Relaxed point defects in CuPS (Pbcn)

Each is one defect in a periodic cell, named by the atoms that it adds and removes. Nearby atoms may have rearranged, and its site needn't be the most stable one. Unless it was free, the lattice is the bulk crystal's, which may come from another functional.

P in place of one Cu atom (Cu31P33S32, charge -1, atomic moments summing to 0.6 μB), loosely relaxed in r2SCAN:
96
Lattice="0 12.5988 0 11.1123 6.2994 0 0 6.2994 -11.8538" pbc="T T T"
P 0.667 15.388 -11.396
Cu 9.378 15.675 -10.985
Cu 9.271 22.201 -11.003
Cu 7.328 12.643 -10.877
Cu 7.358 18.945 -10.871
P 5.439 9.349 -10.752
P 0.133 6.167 -10.748
P 5.53 15.586 -10.717
P 11.088 18.659 -10.692
S 1.798 9.155 -10.562
S 3.729 12.272 -10.557
S 3.867 18.754 -10.594
S 2.424 15.834 -10.543
S 9.328 11.741 -10.182
S 7.437 14.851 -10.214
S 9.223 17.801 -10.237
S 7.337 21.193 -10.235
P 5.632 11.468 -10.075
P 11.043 14.585 -10.081
P 5.661 17.773 -10.06
Cu 3.757 8.291 -9.859
Cu 1.746 11.346 -9.879
P 10.586 20.65 -9.942
Cu 3.931 14.367 -9.792
Cu 1.905 17.897 -9.822
Cu 9.329 11.393 -7.888
Cu 7.358 14.54 -7.931
Cu 9.307 17.681 -7.929
Cu 7.371 20.853 -7.944
P 0.081 8.332 -7.751
P 0.061 14.632 -7.764
P 5.49 11.472 -7.749
P 5.478 17.793 -7.746
S 1.833 5.461 -7.561
S 3.754 8.607 -7.587
S 1.812 11.759 -7.595
S 3.762 14.879 -7.552
S 9.315 15.471 -7.26
S 9.305 9.202 -7.207
S 7.349 12.331 -7.245
S 7.346 18.643 -7.249
P 5.664 9.33 -7.064
P 5.655 15.636 -7.064
P 11.004 18.797 -7.073
P 11.026 12.503 -7.048
Cu 1.743 15.827 -6.957
Cu 3.815 6.389 -6.9
Cu 1.748 9.537 -6.936
Cu 3.81 12.646 -6.93
Cu 9.355 15.672 -4.969
Cu 9.362 9.409 -4.915
Cu 7.316 12.532 -4.943
Cu 7.303 18.853 -4.949
P 0.1 6.441 -4.796
P 5.455 9.581 -4.804
P 0.079 12.728 -4.837
P 5.47 15.88 -4.826
S 3.754 6.599 -4.603
S 1.786 9.738 -4.637
S 3.769 12.865 -4.629
S 1.807 16.028 -4.648
S 7.352 10.317 -4.252
S 9.295 13.464 -4.267
S 7.364 16.619 -4.31
S 9.286 19.774 -4.28
P 11.007 16.905 -4.17
P 5.627 7.433 -4.116
P 11.053 10.593 -4.134
P 5.631 13.724 -4.141
Cu 3.763 4.374 -3.971
Cu 1.791 13.818 -3.979
Cu 1.78 7.55 -3.904
Cu 3.753 10.662 -3.92
Cu 9.321 7.502 -1.978
Cu 9.351 13.832 -1.967
Cu 7.295 16.993 -2.023
P 0.099 10.57 -1.869
Cu 7.37 10.693 -1.949
P 0.087 4.274 -1.827
P 5.488 7.434 -1.795
P 5.483 13.709 -1.825
S 3.725 3.997 -1.684
S 3.765 10.235 -1.679
S 1.817 13.435 -1.683
S 1.81 7.096 -1.648
S 9.32 9.708 -1.385
S 9.275 16.069 -1.442
S 7.364 6.566 -1.323
S 7.378 12.891 -1.316
P 5.634 15.854 -1.156
P 11.02 18.991 -1.15
P 5.661 9.577 -1.133
Cu 3.815 12.45 -1.068
P 11.032 12.698 -1.108
Cu 1.745 3.052 -1.01
Cu 3.799 6.223 -1.004

P in place of one S atom (Cu32P33S31, charge +1), relaxed in r2SCAN:
96
Lattice="0 12.5988 0 11.1123 6.2994 0 0 6.2994 -11.8538" pbc="T T T"
Cu 7.312 12.688 -10.852
Cu 9.372 15.829 -10.899
Cu 7.316 18.991 -10.858
Cu 9.374 22.119 -10.89
P 0.089 6.182 -10.745
P 5.472 9.351 -10.728
P 0.084 12.477 -10.725
P 5.472 15.642 -10.731
S 1.8 9.173 -10.588
S 3.745 18.632 -10.554
S 3.72 12.312 -10.541
S 1.809 15.474 -10.535
S 9.303 11.738 -10.201
S 7.389 14.913 -10.203
S 9.299 18.037 -10.192
S 7.385 21.21 -10.199
P 11.041 14.635 -10.061
P 5.63 17.791 -10.053
P 5.617 11.5 -10.046
P 11.046 20.928 -10.039
Cu 3.762 8.233 -9.9
Cu 3.776 14.514 -9.898
Cu 1.789 17.677 -9.893
Cu 1.743 11.325 -9.808
Cu 9.311 11.396 -7.906
Cu 7.365 14.563 -7.912
Cu 9.294 17.71 -7.891
Cu 7.357 20.864 -7.909
P 0.08 8.364 -7.745
P 5.471 11.531 -7.725
P 0.067 14.647 -7.73
P 5.473 17.804 -7.737
S 1.82 5.459 -7.607
S 3.748 8.599 -7.608
P 1.855 11.731 -7.624
S 3.749 14.891 -7.6
S 9.307 9.204 -7.227
S 7.35 12.351 -7.233
S 9.319 15.502 -7.232
S 7.334 18.653 -7.23
P 5.639 9.354 -7.06
P 11.023 12.496 -7.07
P 5.646 15.639 -7.058
P 11.035 18.776 -7.052
Cu 3.789 6.392 -6.921
Cu 1.779 9.566 -6.938
Cu 3.722 12.687 -6.908
Cu 1.762 15.848 -6.933
Cu 9.355 9.381 -4.93
Cu 7.316 12.533 -4.938
Cu 9.352 15.686 -4.933
Cu 7.313 18.838 -4.931
P 0.095 6.444 -4.821
P 5.456 9.585 -4.798
P 0.085 12.755 -4.808
P 5.47 15.886 -4.801
S 1.806 9.76 -4.656
S 3.765 6.591 -4.63
S 3.777 12.891 -4.63
S 1.811 16.044 -4.643
S 7.356 10.318 -4.265
S 9.294 13.469 -4.276
S 7.365 16.625 -4.26
S 9.285 19.776 -4.255
P 11.043 10.586 -4.157
P 5.632 7.43 -4.121
P 5.642 13.733 -4.119
P 11.031 16.894 -4.149
Cu 3.76 4.383 -3.954
Cu 1.806 7.552 -3.974
Cu 1.809 13.841 -3.968
Cu 3.75 10.683 -3.936
Cu 9.315 7.539 -1.968
Cu 7.351 10.694 -1.968
Cu 9.323 13.828 -1.992
Cu 7.36 16.988 -1.958
P 0.076 4.294 -1.841
P 5.486 7.439 -1.798
P 0.082 10.588 -1.825
P 5.487 13.737 -1.8
S 3.733 4.017 -1.667
S 1.815 7.178 -1.674
S 3.731 10.317 -1.656
S 1.811 13.46 -1.682
S 7.366 6.591 -1.299
S 9.318 9.748 -1.336
S 7.37 12.89 -1.306
S 9.326 16.033 -1.33
P 5.648 9.581 -1.131
P 11.028 12.728 -1.141
P 5.649 15.881 -1.128
P 11.018 19.029 -1.139
Cu 1.743 3.084 -1.022
Cu 3.799 6.233 -0.993
Cu 1.747 9.387 -0.979
Cu 3.801 12.537 -1.001

S in place of one Cu atom (Cu31P32S33, charge +1), loosely relaxed in r2SCAN:
96
Lattice="0 12.5988 0 11.1123 6.2994 0 0 6.2994 -11.8538" pbc="T T T"
Cu 7.357 12.67 -10.866
Cu 9.38 15.809 -10.874
Cu 7.327 18.955 -10.864
Cu 9.37 22.065 -10.891
P 0.063 6.099 -10.719
S 1.793 8.893 -10.665
P 5.459 9.345 -10.734
P 0.136 12.448 -10.748
P 5.478 15.613 -10.725
S 3.784 12.329 -10.579
S 3.772 18.569 -10.558
S 1.808 15.438 -10.544
S 9.282 11.658 -10.182
S 7.394 14.876 -10.196
S 9.337 18.033 -10.205
S 7.368 21.174 -10.221
P 5.632 11.516 -10.084
P 11.007 14.531 -10.072
P 5.655 17.747 -10.051
P 11.05 20.902 -10.039
Cu 3.81 8.151 -9.887
Cu 3.777 14.484 -9.9
Cu 1.801 17.632 -9.895
S 1.62 10.675 -9.021
Cu 9.294 11.419 -7.884
Cu 7.352 14.56 -7.917
Cu 9.327 17.701 -7.916
Cu 7.356 20.861 -7.941
P 5.471 11.505 -7.757
P 0.043 8.309 -7.731
P 0.028 14.697 -7.704
P 5.504 17.802 -7.731
S 1.814 5.468 -7.609
S 3.772 8.574 -7.593
S 3.761 14.966 -7.609
S 1.802 12.022 -7.331
S 9.269 9.24 -7.221
S 7.326 12.357 -7.219
S 9.313 15.496 -7.239
S 7.359 18.66 -7.232
P 5.653 9.343 -7.065
Cu 1.752 9.584 -6.995
P 11.019 12.479 -7.04
P 5.66 15.662 -7.043
P 10.911 18.897 -6.974
Cu 3.805 6.366 -6.917
Cu 3.912 12.797 -6.875
Cu 1.745 15.865 -6.934
Cu 9.325 9.385 -4.923
Cu 7.294 12.532 -4.923
Cu 9.337 15.668 -4.938
Cu 7.297 18.826 -4.93
P 0.081 6.417 -4.8
P 5.461 9.572 -4.811
P 0.024 12.774 -4.756
P 5.464 15.886 -4.789
S 1.783 9.729 -4.671
S 3.746 6.578 -4.625
S 3.755 12.896 -4.59
S 1.794 16.039 -4.635
S 7.344 10.319 -4.251
S 9.279 13.455 -4.281
S 7.361 16.616 -4.253
P 11.009 16.881 -4.151
S 9.237 19.791 -4.21
P 5.616 7.416 -4.128
P 11.023 10.57 -4.135
P 5.624 13.73 -4.099
Cu 3.75 4.378 -3.951
Cu 1.779 7.544 -3.969
Cu 3.744 10.659 -3.971
Cu 1.767 13.846 -3.951
Cu 7.336 10.672 -1.957
Cu 9.294 13.812 -2.005
Cu 7.343 16.961 -1.957
Cu 9.302 7.522 -1.93
P 0.059 4.273 -1.827
P 5.473 7.413 -1.808
P 0.064 10.555 -1.83
P 5.473 13.715 -1.79
S 3.721 3.991 -1.672
S 1.794 7.152 -1.676
S 3.721 10.281 -1.68
S 1.793 13.408 -1.684
S 7.347 6.561 -1.297
S 9.3 9.734 -1.311
S 7.356 12.867 -1.307
S 9.308 16.006 -1.329
Cu 1.736 3.044 -1.06
P 5.637 9.552 -1.13
P 11 12.724 -1.139
P 5.633 15.858 -1.124
P 10.998 18.99 -1.119
Cu 3.786 6.213 -1.003
Cu 1.737 9.364 -0.991
Cu 3.792 12.493 -1.009

S in place of one Cu atom (Cu31P32S33, charge -1), loosely relaxed in r2SCAN:
96
Lattice="0 12.5988 0 11.1123 6.2994 0 0 6.2994 -11.8538" pbc="T T T"
Cu 7.342 12.643 -10.859
Cu 7.33 18.944 -10.857
Cu 9.401 22.077 -10.887
Cu 9.389 15.8 -10.849
P 0.111 6.158 -10.743
P 5.491 9.301 -10.716
P 0.129 12.48 -10.725
P 5.523 15.596 -10.737
S 3.765 18.586 -10.55
S 1.826 9.137 -10.53
S 3.775 12.28 -10.523
S 1.865 15.382 -10.345
S 9.324 11.707 -10.2
S 7.421 14.854 -10.164
S 9.33 18.032 -10.2
S 7.409 21.166 -10.189
P 5.65 17.743 -10.052
P 5.658 11.44 -10.049
P 11.061 14.601 -10.029
P 11.099 20.918 -10.026
Cu 3.789 8.187 -9.882
Cu 1.804 11.345 -9.873
Cu 3.848 14.46 -9.855
Cu 1.805 17.624 -9.913
Cu 9.316 11.376 -7.903
Cu 7.338 14.514 -7.889
Cu 9.317 17.673 -7.906
Cu 7.347 20.826 -7.901
P 0.077 8.323 -7.711
P 5.484 11.465 -7.729
P 0.046 14.623 -7.715
P 5.483 17.771 -7.731
S 1.814 5.446 -7.6
S 3.736 8.6 -7.581
S 1.809 11.746 -7.582
S 3.764 14.893 -7.57
S 9.3 15.465 -7.267
S 9.288 9.187 -7.211
S 7.345 12.314 -7.224
S 7.348 18.619 -7.236
P 5.642 9.318 -7.051
P 11.016 12.478 -7.053
P 11.003 18.799 -7.062
P 5.65 15.626 -7.03
Cu 3.801 6.368 -6.924
Cu 1.742 9.532 -6.875
Cu 3.802 12.661 -6.922
Cu 1.743 15.82 -6.932
Cu 9.292 15.662 -4.987
Cu 9.369 9.416 -4.91
Cu 7.306 12.545 -4.923
Cu 7.303 18.839 -4.939
P 0.104 6.439 -4.806
P 5.449 9.569 -4.797
P 0.064 12.73 -4.838
P 5.447 15.874 -4.788
S 3.774 6.58 -4.617
S 1.752 9.777 -4.568
S 3.755 12.87 -4.615
S 1.803 16.028 -4.626
S 7.353 10.317 -4.272
S 9.297 13.468 -4.261
S 7.338 16.616 -4.266
S 9.274 19.783 -4.284
P 10.941 16.914 -4.235
P 5.635 7.428 -4.109
P 11.054 10.599 -4.105
P 5.616 13.719 -4.114
Cu 1.807 7.563 -3.979
Cu 1.772 13.813 -3.961
Cu 3.748 4.371 -3.921
Cu 3.764 10.662 -3.898
Cu 9.279 7.601 -2.012
Cu 7.456 10.739 -2.015
Cu 9.38 13.833 -1.956
Cu 7.254 16.981 -1.982
P 10.893 17.056 -1.916
P 0.08 4.291 -1.778
S 1.894 6.842 -1.785
P 5.539 7.433 -1.776
P 5.481 13.706 -1.794
S 1.796 13.437 -1.662
S 3.721 3.972 -1.63
S 3.983 10.261 -1.645
S 7.397 6.547 -1.318
S 1.299 9.813 -1.308
S 9.325 9.757 -1.296
S 7.389 12.895 -1.304
S 9.153 16.043 -1.327
P 5.842 9.561 -1.119
P 11.097 12.714 -1.13
P 5.62 15.836 -1.124
P 10.955 19.149 -1.103
Cu 1.733 3.05 -0.979
Cu 3.814 12.467 -1.015
Cu 3.892 6.204 -0.939

S in place of one P atom (Cu32P31S33, charge +1), loosely relaxed in r2SCAN:
96
Lattice="0 12.5988 0 11.1123 6.2994 0 0 6.2994 -11.8538" pbc="T T T"
Cu 7.335 12.659 -10.853
Cu 9.366 15.815 -10.885
Cu 7.315 18.963 -10.867
Cu 9.344 22.113 -10.929
P 0.087 12.433 -10.82
P 0.104 6.171 -10.725
P 5.476 9.325 -10.721
P 5.467 15.632 -10.736
S 3.757 12.313 -10.552
S 1.834 15.482 -10.599
S 3.748 18.609 -10.551
S 1.798 9.174 -10.54
S 9.321 11.705 -10.182
S 7.379 14.888 -10.2
S 9.317 18.052 -10.195
S 11.031 20.844 -10.205
S 7.394 21.18 -10.176
P 5.64 11.473 -10.051
P 5.63 17.771 -10.052
P 11.038 14.618 -10.041
Cu 3.762 8.217 -9.896
Cu 1.775 11.388 -9.893
Cu 3.741 14.527 -9.922
Cu 1.804 17.638 -9.889
Cu 9.323 11.386 -7.887
Cu 7.358 14.548 -7.907
Cu 9.344 17.712 -7.889
Cu 7.348 20.845 -7.893
P 0.073 8.353 -7.725
P 5.478 11.495 -7.733
P 5.487 17.796 -7.732
S 1.827 5.467 -7.6
S 3.738 8.619 -7.599
S 1.802 11.801 -7.602
S 3.761 14.907 -7.607
P 0.085 14.679 -7.488
S 9.316 9.195 -7.198
S 7.346 12.337 -7.239
S 9.309 15.503 -7.235
S 7.359 18.636 -7.233
P 5.634 9.347 -7.053
P 11.027 12.503 -7.059
P 5.652 15.643 -7.056
P 11.018 18.834 -6.992
Cu 3.81 6.399 -6.929
Cu 1.746 9.572 -6.944
Cu 3.798 12.687 -6.922
Cu 1.81 15.881 -6.868
Cu 9.337 9.335 -4.892
Cu 7.304 12.514 -4.945
Cu 9.358 15.668 -4.932
Cu 7.307 18.813 -4.93
P 0.099 6.422 -4.81
P 5.463 9.564 -4.796
P 5.47 15.864 -4.796
P 0.099 12.7 -4.739
S 3.765 6.567 -4.626
S 1.804 9.73 -4.64
S 3.764 12.877 -4.624
S 1.816 16.003 -4.599
S 7.358 10.302 -4.256
S 9.289 13.443 -4.301
S 7.366 16.598 -4.262
P 11.042 10.565 -4.153
S 9.289 19.735 -4.241
P 5.629 7.411 -4.122
P 5.632 13.712 -4.124
P 11.037 16.857 -4.121
Cu 1.802 7.532 -3.969
Cu 3.756 10.671 -3.966
Cu 3.768 4.367 -3.933
Cu 1.809 13.817 -3.906
Cu 9.313 7.522 -1.954
Cu 7.352 10.681 -1.96
Cu 9.305 13.821 -2.022
Cu 7.35 16.978 -1.967
P 0.074 4.254 -1.84
P 5.477 7.418 -1.8
P 0.08 10.562 -1.815
P 5.481 13.722 -1.803
S 1.806 7.144 -1.674
S 3.743 10.309 -1.677
S 3.735 3.993 -1.65
S 1.809 13.448 -1.632
S 9.314 16.017 -1.352
S 7.358 6.574 -1.3
S 9.31 9.729 -1.323
S 7.364 12.879 -1.309
P 10.999 12.697 -1.202
P 5.648 9.563 -1.135
P 5.656 15.859 -1.126
P 11.012 19.003 -1.117
Cu 1.743 3.076 -0.979
Cu 3.795 6.215 -1.002
Cu 1.776 9.374 -1.009
Cu 3.804 12.521 -0.995

S in place of one P atom (Cu32P31S33, charge -1), loosely relaxed in r2SCAN:
96
Lattice="0 12.5988 0 11.1123 6.2994 0 0 6.2994 -11.8538" pbc="T T T"
Cu 9.377 15.653 -10.983
Cu 9.297 22.187 -10.91
Cu 7.313 12.641 -10.848
Cu 7.339 18.932 -10.845
P 0.157 6.136 -10.714
P 5.424 9.328 -10.727
P 5.487 15.599 -10.719
S 1.878 15.457 -10.577
P 11.078 18.765 -10.646
S 1.789 9.204 -10.525
S 3.727 12.324 -10.53
S 3.765 18.633 -10.544
S 9.248 17.79 -10.266
S 9.333 11.738 -10.171
S 7.412 14.861 -10.211
S 7.319 21.18 -10.197
P 5.604 11.473 -10.055
P 11.051 14.579 -10.058
P 5.636 17.76 -10.058
Cu 3.734 8.22 -9.894
Cu 1.73 11.421 -9.851
Cu 3.774 14.559 -9.944
Cu 1.833 17.572 -9.949
S 10.315 20.574 -9.7
Cu 9.306 11.403 -7.874
Cu 7.346 14.561 -7.923
Cu 9.306 17.676 -7.936
Cu 7.347 20.854 -7.889
P 0.071 8.334 -7.731
P 5.468 11.495 -7.735
P 0.009 14.665 -7.699
P 5.474 17.787 -7.735
S 1.811 5.471 -7.618
S 3.74 8.606 -7.594
S 1.794 11.779 -7.556
S 3.74 14.911 -7.62
S 7.332 12.349 -7.232
S 9.308 15.478 -7.225
S 7.343 18.635 -7.237
S 9.269 9.228 -7.129
P 5.635 9.345 -7.054
P 5.628 15.635 -7.062
P 11.024 12.497 -7.048
Cu 1.736 15.852 -6.961
P 10.981 18.798 -7.022
Cu 3.792 6.379 -6.922
Cu 1.746 9.547 -6.937
Cu 3.793 12.7 -6.927
Cu 7.307 12.534 -4.932
Cu 9.364 15.665 -4.919
Cu 7.304 18.826 -4.935
P 0.103 6.431 -4.793
Cu 9.356 9.386 -4.843
P 5.457 9.57 -4.796
P 0.085 12.707 -4.788
P 5.477 15.868 -4.802
S 3.76 6.574 -4.617
S 1.804 9.729 -4.629
S 3.765 12.88 -4.623
S 1.806 16.027 -4.649
S 9.294 13.447 -4.255
S 7.372 16.605 -4.253
S 9.286 19.745 -4.251
S 7.347 10.318 -4.249
P 5.626 7.417 -4.113
P 11.056 10.59 -4.116
P 5.629 13.724 -4.115
P 11.038 16.868 -4.117
Cu 3.766 4.359 -3.956
Cu 1.791 13.826 -3.954
Cu 1.801 7.532 -3.935
Cu 3.761 10.673 -3.949
Cu 9.337 7.472 -1.956
Cu 7.367 10.684 -1.95
Cu 9.323 13.815 -1.959
Cu 7.368 16.958 -1.948
P 0.081 4.291 -1.797
P 5.483 7.422 -1.791
P 0.125 10.548 -1.795
P 5.476 13.717 -1.794
S 3.735 4.004 -1.665
S 3.767 10.295 -1.678
S 1.817 13.461 -1.656
S 1.795 7.14 -1.65
S 9.325 9.692 -1.385
S 7.364 6.561 -1.298
S 7.363 12.878 -1.296
S 9.342 16.017 -1.313
P 5.672 9.563 -1.112
P 11.009 12.727 -1.076
P 5.648 15.86 -1.123
P 11.038 18.984 -1.105
Cu 1.747 3.085 -0.975
Cu 3.793 6.233 -0.975
Cu 3.802 12.505 -0.994
Cu 1.771 9.39 -0.923

S in place of one P atom (Cu32P31S33, charge -3), loosely relaxed in r2SCAN:
96
Lattice="0 12.5988 0 11.1123 6.2994 0 0 6.2994 -11.8538" pbc="T T T"
Cu 9.167 22.095 -10.999
Cu 7.308 18.862 -10.877
Cu 7.324 12.789 -10.763
Cu 9.387 15.767 -10.838
P 11.098 18.913 -10.782
P 0.1 6.121 -10.7
P 5.481 9.37 -10.702
P 4.927 15.649 -10.683
S 2.739 15.817 -10.724
S 11.021 20.92 -10.668
S 3.725 12.175 -10.568
S 1.774 9.243 -10.504
S 3.82 18.858 -10.531
S 9.293 11.659 -10.206
S 7.41 14.979 -10.233
S 9.29 17.977 -10.183
S 7.336 21.106 -10.215
P 5.551 17.743 -10.062
P 5.681 11.496 -10.049
P 11.049 14.595 -10.042
Cu 1.903 17.767 -9.921
Cu 3.743 8.403 -9.818
Cu 1.642 11.484 -9.837
Cu 3.731 14.096 -9.496
Cu 7.369 14.572 -8.017
Cu 9.311 11.344 -7.9
Cu 9.321 17.706 -7.873
Cu 7.372 20.816 -7.917
P 0.073 8.316 -7.723
P 5.492 11.479 -7.728
P 5.445 17.774 -7.745
S 1.812 5.425 -7.602
S 1.745 11.756 -7.552
P 0.112 14.572 -7.589
S 3.744 8.61 -7.539
S 3.718 14.895 -7.412
S 9.299 9.163 -7.203
S 7.347 12.339 -7.221
S 9.327 15.479 -7.204
S 7.32 18.614 -7.237
P 5.68 9.321 -7.072
P 11.007 12.458 -7.068
P 5.663 15.617 -7.073
P 10.964 18.872 -6.955
Cu 3.775 6.368 -6.912
Cu 1.73 9.545 -6.918
Cu 3.768 12.624 -6.942
Cu 1.727 15.856 -6.833
Cu 9.346 9.346 -4.922
Cu 7.293 12.481 -4.923
Cu 9.37 15.64 -4.905
Cu 7.311 18.829 -4.929
P 0.091 6.36 -4.813
P 5.471 9.555 -4.82
P 5.476 15.867 -4.819
P 0.112 12.617 -4.745
S 3.758 6.567 -4.612
S 1.785 9.686 -4.617
S 3.744 12.879 -4.612
S 1.84 16.013 -4.545
S 9.289 13.402 -4.299
S 7.365 16.589 -4.268
S 7.347 10.27 -4.192
S 9.307 19.709 -4.237
P 5.623 7.417 -4.107
P 11.041 10.508 -4.13
Cu 3.753 10.665 -4.061
P 5.623 13.708 -4.131
P 11.035 16.82 -4.023
Cu 3.799 4.376 -3.921
Cu 1.765 7.482 -3.948
Cu 1.765 13.796 -3.898
Cu 9.3 13.804 -2.019
Cu 7.293 17.03 -1.982
Cu 9.299 7.484 -1.943
Cu 7.299 10.628 -1.863
P 0.055 4.241 -1.846
P 5.426 7.433 -1.776
S 3.743 10.364 -1.816
P 5.472 13.725 -1.801
S 1.765 7.141 -1.659
P 0.054 10.502 -1.748
S 3.725 3.966 -1.649
S 1.782 13.446 -1.605
S 9.236 16.024 -1.409
S 7.307 6.593 -1.273
S 9.304 9.699 -1.289
S 7.345 12.861 -1.32
P 10.967 12.646 -1.158
P 5.647 15.865 -1.112
P 10.995 18.968 -1.083
Cu 3.741 6.206 -1.007
Cu 1.783 9.388 -0.954
P 5.528 9.571 -1.043
Cu 3.796 12.524 -0.984
Cu 1.729 3.078 -0.947

S in place of one P atom (Cu32P31S33, charge -2, atomic moments summing to 0.6 μB), loosely relaxed in r2SCAN:
96
Lattice="0 12.5988 0 11.1123 6.2994 0 0 6.2994 -11.8538" pbc="T T T"
Cu 9.378 15.731 -10.861
Cu 7.294 18.854 -10.885
Cu 9.239 22.073 -10.948
Cu 7.323 12.779 -10.766
S 2.721 15.808 -10.752
P 11.095 18.833 -10.754
P 0.11 6.114 -10.699
P 5.488 9.357 -10.707
P 4.938 15.632 -10.696
S 3.722 12.162 -10.573
S 1.772 9.19 -10.515
S 3.807 18.849 -10.537
S 10.982 20.833 -10.36
S 9.298 11.666 -10.198
S 7.393 14.973 -10.239
S 9.266 17.934 -10.2
S 7.351 21.094 -10.222
P 5.679 11.484 -10.058
P 5.536 17.732 -10.071
P 11.031 14.577 -10.043
Cu 1.661 11.405 -9.863
Cu 1.906 17.752 -9.921
Cu 3.754 8.388 -9.822
Cu 3.734 14.095 -9.521
Cu 7.361 14.569 -8.018
Cu 9.312 11.368 -7.896
Cu 9.321 17.707 -7.89
Cu 7.363 20.815 -7.933
P 0.067 8.323 -7.729
P 5.5 11.478 -7.742
P 5.45 17.774 -7.748
S 1.821 5.45 -7.606
S 1.773 11.761 -7.574
S 3.753 8.609 -7.548
P 0.094 14.619 -7.535
S 3.731 14.905 -7.437
S 9.298 9.172 -7.208
S 7.346 12.345 -7.222
S 9.317 15.483 -7.218
S 7.322 18.617 -7.239
P 5.678 9.327 -7.068
P 11.017 12.477 -7.062
P 5.668 15.627 -7.066
Cu 3.794 12.639 -6.952
P 10.987 18.828 -6.976
Cu 3.791 6.374 -6.904
Cu 1.737 9.541 -6.937
Cu 1.749 15.89 -6.847
Cu 9.328 9.358 -4.903
Cu 7.293 12.49 -4.925
Cu 9.365 15.652 -4.917
Cu 7.297 18.823 -4.929
P 0.086 6.388 -4.802
P 5.466 9.558 -4.823
P 5.481 15.875 -4.812
P 0.087 12.664 -4.748
S 3.748 6.575 -4.603
S 1.783 9.691 -4.637
S 3.75 12.887 -4.625
S 1.813 16.016 -4.566
S 9.282 13.423 -4.287
S 7.337 10.283 -4.191
S 7.372 16.596 -4.25
S 9.284 19.734 -4.241
P 5.617 7.418 -4.107
P 11.03 10.545 -4.122
Cu 3.748 10.675 -4.078
P 5.626 13.719 -4.133
P 11.035 16.838 -4.073
Cu 3.779 4.37 -3.937
Cu 1.766 7.498 -3.915
Cu 1.775 13.802 -3.912
Cu 9.295 13.81 -1.999
Cu 7.313 17.01 -1.958
Cu 9.297 7.487 -1.939
Cu 7.292 10.624 -1.862
P 0.053 4.25 -1.82
P 5.431 7.424 -1.779
S 3.749 10.382 -1.837
P 0.066 10.523 -1.769
P 5.47 13.728 -1.806
S 3.72 3.973 -1.664
S 1.759 7.165 -1.618
S 1.778 13.441 -1.624
S 9.269 16.018 -1.366
S 7.315 6.586 -1.274
S 9.298 9.701 -1.303
S 7.34 12.857 -1.325
P 5.518 9.562 -1.05
P 10.962 12.671 -1.142
P 5.639 15.863 -1.116
P 10.993 18.97 -1.084
Cu 1.73 3.071 -0.955
Cu 3.745 6.204 -1.008
Cu 1.821 9.428 -1.006
Cu 3.793 12.533 -0.987
